Relaxed structures: Cr3CN

In Cr3CN, one N atom in 6 was replaced by O or P. All runs used one cell of 30 atoms, in which the atoms and the lattice relaxed.

Cr3CN (Cmcm), relaxed in r2SCAN:
{"group": "Cmcm", "cell": {"a": 2.77, "b": 9.177, "c": 6.83}, "sites": [["C", "4c", 0, 0.2517, 0.75], ["Cr", "4c", 0, 0.0981, 0.25], ["Cr", "8f", 0, 0.353, 0.0711], ["N", "4a", 0, 0, 0]]}

Cr3CN (Cmcm), relaxed in HSE06:
{"group": "Cmcm", "cell": {"a": 2.728, "b": 9.074, "c": 6.822}, "sites": [["C", "4c", 0, 0.2486, 0.75], ["Cr", "4c", 0, 0.1001, 0.25], ["Cr", "8f", 0, 0.3525, 0.0706], ["N", "4a", 0, 0, 0]]}

O substituting for N in Cr3CN (Cmcm), 1 in 6, relaxed in r2SCAN:
30
Lattice="4.0965 4.5988 -0.2219 -4.0965 4.5988 -0.2219 0 -0.3308 6.9821" pbc="T T T"
Cr -2.605 3.214 0.26
Cr 2.603 3.214 0.26
Cr -0.001 3.266 0.252
C -0.001 6.867 1.166
C -1.37 2.2 1.458
C 1.368 2.2 1.458
Cr -1.342 5.35 1.606
Cr 1.34 5.35 1.606
Cr -0.001 0.784 1.856
Cr -0.001 3.042 2.727
Cr -2.744 3.056 2.739
Cr 2.742 3.056 2.739
N -0.001 9.029 3.043
N -1.371 4.431 3.264
N 1.369 4.431 3.264
Cr -2.743 5.805 3.79
Cr -0.001 5.82 3.802
Cr 2.742 5.805 3.79
Cr -0.001 8.078 4.675
Cr -1.343 3.513 4.923
Cr 1.341 3.513 4.923
C -1.37 6.663 5.069
C 1.368 6.663 5.069
C -0.001 1.997 5.36
Cr -2.605 5.649 6.268
Cr -0.001 5.598 6.277
Cr 2.604 5.649 6.268
N -1.366 4.266 6.755
N 1.364 4.266 6.755
O -0.001 -0.327 6.978

O substituting for N in Cr3CN (Cmcm), 1 in 6, relaxed in HSE06:
30
Lattice="4.0488 4.5636 -0.2386 -4.0488 4.5636 -0.2386 0 -0.3554 6.947" pbc="T T T"
Cr -2.551 3.19 0.232
Cr -0.001 3.21 0.24
Cr 2.549 3.19 0.232
C -0.001 6.83 1.108
C -1.366 2.183 1.44
C 1.364 2.183 1.44
Cr -1.313 5.298 1.593
Cr 1.312 5.298 1.593
Cr -0.001 0.779 1.859
Cr -2.72 3.009 2.711
Cr -0.001 2.994 2.7
Cr 2.718 3.009 2.711
N -1.361 4.384 3.23
N 1.36 4.384 3.23
N 4.048 4.385 3.229
Cr -2.72 5.76 3.748
Cr 2.718 5.76 3.748
Cr -0.001 5.775 3.76
Cr -0.001 7.989 4.598
Cr -1.313 3.47 4.866
Cr 1.311 3.47 4.866
C -1.365 6.586 5.021
C 1.363 6.586 5.021
C -0.001 1.936 5.353
Cr -2.551 5.577 6.228
Cr -0.001 5.557 6.219
Cr 2.55 5.577 6.228
O -0.001 8.767 6.468
N -1.321 4.206 6.704
N 1.319 4.206 6.704

P substituting for N in Cr3CN (Cmcm), 1 in 6, relaxed in r2SCAN:
{"group": "C2/m", "cell": {"a": 9.37, "b": 8.414, "c": 6.886, "beta": 90.77}, "sites": [["C", "4i", 0.2452, 0.5, 0.7543], ["C", "8j", 0.2499, 0.3348, 0.2646], ["Cr", "4i", 0.1128, 0, 0.7303], ["Cr", "4i", 0.1422, 0.5, 0.4405], ["Cr", "4i", 0.1467, 0.5, 0.0725], ["Cr", "8j", 0.0978, 0.3329, 0.7511], ["Cr", "8j", 0.1476, 0.1662, 0.4283], ["Cr", "8j", 0.1567, 0.1826, 0.0757], ["N", "2c", 0, 0, 0.5], ["N", "4g", 0, 0.3396, 0], ["N", "4h", 0, 0.3298, 0.5], ["P", "2a", 0, 0, 0]]}

P substituting for N in Cr3CN (Cmcm), 1 in 6, relaxed in PBEsol:
{"group": "C2/m", "cell": {"a": 9.293, "b": 8.361, "c": 6.882, "beta": 90.88}, "sites": [["C", "4i", 0.2469, 0.5, 0.7544], ["C", "8j", 0.2478, 0.3351, 0.2652], ["Cr", "4i", 0.1125, 0, 0.7305], ["Cr", "4i", 0.1413, 0.5, 0.4403], ["Cr", "4i", 0.146, 0.5, 0.0709], ["Cr", "8j", 0.0978, 0.3319, 0.7509], ["Cr", "8j", 0.1464, 0.1658, 0.4287], ["Cr", "8j", 0.1559, 0.1833, 0.0761], ["N", "2c", 0, 0, 0.5], ["N", "4g", 0, 0.3385, 0], ["N", "4h", 0, 0.3296, 0.5], ["P", "2a", 0, 0, 0]]}

P substituting for N in Cr3CN (Cmcm), 1 in 6, relaxed in HSE06:
{"group": "C2/m", "cell": {"a": 9.348, "b": 8.299, "c": 6.827, "beta": 91.31}, "sites": [["C", "4i", 0.2481, 0.5, 0.7536], ["C", "8j", 0.2472, 0.3345, 0.2684], ["Cr", "4i", 0.1172, 0, 0.7313], ["Cr", "4i", 0.1452, 0.5, 0.4448], ["Cr", "4i", 0.1472, 0.5, 0.0741], ["Cr", "8j", 0.0987, 0.3334, 0.7555], ["Cr", "8j", 0.1436, 0.1665, 0.4343], ["Cr", "8j", 0.1582, 0.1823, 0.0776], ["N", "2c", 0, 0, 0.5], ["N", "4g", 0, 0.3404, 0], ["N", "4h", 0, 0.3325, 0.5], ["P", "2a", 0, 0, 0]]}
